Relaxed structures from a DFT study of Mo at the (10-13)[1-210] symmetric tilt grain boundary in hcp Ru

They can include metastable forms and reference structures, such as a clean host or a free molecule. Learned potentials proposed many of the starting structures, and made any amorphous part.

A bicrystal and its third vector (MoRu131), relaxed in r2SCAN:
132
Lattice="8.1123 0 0 4.0562 8.2173 0 0 0 26.9716" pbc="T T T"
Ru 2.028 3.55 0
Ru 4.732 3.549 0
Ru 7.436 3.549 0
Ru 4.733 7.321 0
Ru 7.436 7.319 0
Ru 10.14 7.321 0
Ru 2.027 1.07 1.257
Ru 4.732 1.07 1.257
Ru 7.436 1.07 1.258
Ru 3.38 5.486 1.335
Ru 6.084 5.485 1.334
Ru 8.788 5.485 1.334
Ru 3.38 3.082 2.323
Ru 6.083 3.081 2.326
Ru 8.789 3.081 2.326
Ru 4.732 7.54 2.62
Ru 7.436 7.541 2.619
Ru 10.14 7.54 2.62
Ru 4.732 5.098 3.577
Ru 7.436 5.099 3.577
Ru 10.14 5.098 3.577
Ru 2.029 1.345 3.843
Ru 4.731 1.345 3.843
Ru 7.436 1.345 3.842
Ru 6.084 7.101 4.821
Ru 8.788 7.101 4.821
Ru 11.492 7.103 4.819
Ru 3.38 3.337 5.003
Ru 6.084 3.337 5.004
Ru 8.789 3.337 5.004
Ru 0.676 0.893 6.034
Ru 3.38 0.891 6.037
Ru 6.084 0.893 6.034
Ru 4.731 5.329 6.228
Ru 7.436 5.33 6.23
Ru 10.141 5.329 6.228
Ru 2.027 2.888 7.25
Ru 4.733 2.888 7.25
Ru 7.436 2.889 7.251
Ru 6.084 7.327 7.447
Ru 8.788 7.327 7.447
Ru 11.492 7.327 7.444
Ru 3.38 4.885 8.475
Ru 6.085 4.88 8.473
Ru 8.787 4.88 8.473
Ru 0.675 1.114 8.661
Ru 3.38 1.112 8.66
Ru 6.085 1.114 8.661
Ru 4.731 6.876 9.637
Ru 7.436 6.872 9.645
Ru 10.141 6.876 9.637
Ru 2.028 3.123 9.902
Ru 4.732 3.123 9.902
Ru 7.436 3.118 9.91
Ru 2.025 0.679 10.855
Ru 4.735 0.679 10.855
Ru 7.436 0.675 10.868
Ru 6.079 5.133 11.15
Ru 8.793 5.133 11.15
Ru 3.38 5.132 11.161
Ru 3.38 2.73 12.15
Ru 6.09 2.72 12.146
Ru 8.782 2.72 12.146
Ru 4.739 7.143 12.227
Ru 10.133 7.143 12.227
Ru 7.436 7.162 12.224
Ru 2.036 0.891 13.486
Ru 4.724 0.891 13.486
Ru 7.436 0.9 13.486
Ru 4.717 4.664 13.486
Mo 7.436 4.718 13.486
Ru 10.155 4.664 13.486
Ru 4.739 7.143 14.745
Ru 10.133 7.143 14.745
Ru 7.436 7.162 14.748
Ru 3.38 2.73 14.823
Ru 6.09 2.72 14.826
Ru 8.782 2.72 14.826
Ru 3.38 5.132 15.811
Ru 6.079 5.133 15.822
Ru 8.793 5.133 15.822
Ru 2.025 0.679 16.117
Ru 4.735 0.679 16.117
Ru 7.436 0.675 16.104
Ru 2.028 3.123 17.07
Ru 4.732 3.123 17.07
Ru 7.436 3.118 17.062
Ru 4.731 6.876 17.335
Ru 7.436 6.872 17.327
Ru 10.141 6.876 17.335
Ru 0.675 1.114 18.311
Ru 3.38 1.112 18.313
Ru 6.085 1.114 18.311
Ru 3.38 4.885 18.497
Ru 6.085 4.88 18.5
Ru 8.787 4.88 18.5
Ru 6.084 7.327 19.525
Ru 8.788 7.327 19.525
Ru 11.492 7.327 19.529
Ru 2.027 2.888 19.722
Ru 4.733 2.888 19.722
Ru 7.436 2.889 19.721
Ru 4.731 5.329 20.744
Ru 7.436 5.33 20.742
Ru 10.141 5.329 20.744
Ru 0.676 0.893 20.938
Ru 3.38 0.891 20.935
Ru 6.084 0.893 20.938
Ru 3.38 3.337 21.969
Ru 6.084 3.337 21.969
Ru 8.788 3.337 21.969
Ru 6.084 7.101 22.151
Ru 8.788 7.101 22.151
Ru 11.492 7.103 22.154
Ru 2.029 1.345 23.129
Ru 4.731 1.345 23.129
Ru 7.436 1.345 23.13
Ru 4.732 5.098 23.395
Ru 7.436 5.099 23.396
Ru 10.14 5.098 23.395
Ru 4.732 7.54 24.353
Ru 7.436 7.541 24.353
Ru 10.14 7.54 24.353
Ru 3.38 3.082 24.65
Ru 6.083 3.081 24.646
Ru 8.789 3.081 24.646
Ru 3.38 5.486 25.638
Ru 6.084 5.485 25.639
Ru 8.788 5.485 25.639
Ru 2.027 1.07 25.715
Ru 4.732 1.07 25.715
Ru 7.436 1.07 25.714

A bicrystal and its third vector (MoRu87), relaxed in r2SCAN:
88
Lattice="5.4082 0 0 1.352 8.2173 0 0 0.0001 26.9737" pbc="T T T"
Ru 2.027 3.547 0.001
Ru 4.732 3.548 0.002
Ru 2.029 7.32 0.002
Ru 4.734 7.32 0.002
Ru 2.028 1.072 1.257
Ru 4.734 1.072 1.257
Ru 3.381 5.486 1.333
Ru 6.085 5.486 1.334
Ru 0.677 3.082 2.327
Ru 3.381 3.082 2.326
Ru 2.029 7.54 2.62
Ru 4.732 7.541 2.62
Ru 2.029 5.099 3.578
Ru 4.732 5.098 3.577
Ru 2.028 1.345 3.843
Ru 4.733 1.344 3.844
Ru 3.381 7.101 4.82
Ru 6.085 7.101 4.818
Ru 0.677 3.337 5.005
Ru 3.38 3.336 5.003
Ru 0.677 0.895 6.036
Ru 3.381 0.891 6.039
Ru 2.029 5.33 6.226
Ru 4.732 5.331 6.23
Ru 2.028 2.887 7.249
Ru 4.733 2.89 7.254
Ru 3.381 7.329 7.445
Ru 6.083 7.326 7.446
Ru 3.382 4.884 8.472
Ru 6.083 4.881 8.47
Ru 0.675 1.115 8.66
Ru 3.381 1.114 8.664
Ru 2.03 6.885 9.635
Ru 4.731 6.868 9.647
Ru 2.028 3.123 9.898
Ru 4.732 3.125 9.913
Ru 2.022 0.677 10.858
Ru 4.739 0.683 10.861
Ru 3.369 5.133 11.154
Ru 6.094 5.132 11.151
Ru 0.673 2.722 12.147
Ru 3.383 2.719 12.147
Ru 2.028 7.14 12.232
Ru 4.732 7.16 12.228
Ru 2.033 0.894 13.488
Ru 4.725 0.9 13.488
Ru 2.028 4.673 13.489
Mo 4.732 4.712 13.488
Ru 2.028 7.14 14.745
Ru 4.732 7.16 14.749
Ru 0.673 2.722 14.83
Ru 3.383 2.719 14.829
Ru 3.369 5.133 15.823
Ru 6.094 5.132 15.825
Ru 2.022 0.678 16.119
Ru 4.739 0.683 16.116
Ru 2.028 3.123 17.078
Ru 4.732 3.125 17.064
Ru 2.03 6.885 17.341
Ru 4.731 6.869 17.33
Ru 0.674 1.115 18.316
Ru 3.381 1.114 18.312
Ru 3.382 4.884 18.505
Ru 6.083 4.881 18.507
Ru 3.381 7.329 19.531
Ru 6.083 7.326 19.531
Ru 2.028 2.887 19.727
Ru 4.733 2.891 19.723
Ru 4.732 5.332 20.746
Ru 2.028 5.33 20.751
Ru 0.676 0.895 20.941
Ru 3.381 0.891 20.937
Ru 0.676 3.337 21.972
Ru 3.38 3.336 21.973
Ru 3.381 7.102 22.157
Ru 6.085 7.101 22.158
Ru 2.028 1.345 23.133
Ru 4.733 1.344 23.133
Ru 2.029 5.099 23.399
Ru 4.732 5.098 23.4
Ru 2.028 7.54 24.357
Ru 4.732 7.541 24.356
Ru 0.677 3.083 24.65
Ru 3.381 3.083 24.651
Ru 3.381 5.486 25.643
Ru 6.085 5.486 25.643
Ru 2.028 1.072 25.72
Ru 4.733 1.072 25.72

A bicrystal and its third vector (MoRu43), relaxed in r2SCAN:
{"group": "Amm2", "cell": {"a": 26.998, "b": 2.704, "c": 16.435}, "sites": [["Mo", "2a", 0, 0, 0.0368], ["Ru", "2a", 0, 0, 0.804], ["Ru", "2b", 0.5, 0, 0.1957], ["Ru", "2b", 0.5, 0, 0.966], ["Ru", "4c", 0.0469, 0, 0.1853], ["Ru", "4c", 0.0502, 0, 0.4145], ["Ru", "4c", 0.0873, 0, 0.5622], ["Ru", "4c", 0.0978, 0, 0.7917], ["Ru", "4c", 0.1329, 0, 0.9402], ["Ru", "4c", 0.1428, 0, 0.1686], ["Ru", "4c", 0.1791, 0, 0.3178], ["Ru", "4c", 0.1866, 0, 0.5474], ["Ru", "4c", 0.2243, 0, 0.6962], ["Ru", "4c", 0.2314, 0, 0.9259], ["Ru", "4c", 0.2695, 0, 0.0745], ["Ru", "4c", 0.2763, 0, 0.3046], ["Ru", "4c", 0.3147, 0, 0.4532], ["Ru", "4c", 0.3216, 0, 0.6823], ["Ru", "4c", 0.3577, 0, 0.8321], ["Ru", "4c", 0.3676, 0, 0.0605], ["Ru", "4c", 0.403, 0, 0.209], ["Ru", "4c", 0.4139, 0, 0.4379], ["Ru", "4c", 0.4507, 0, 0.5841], ["Ru", "4c", 0.4535, 0, 0.8155]]}
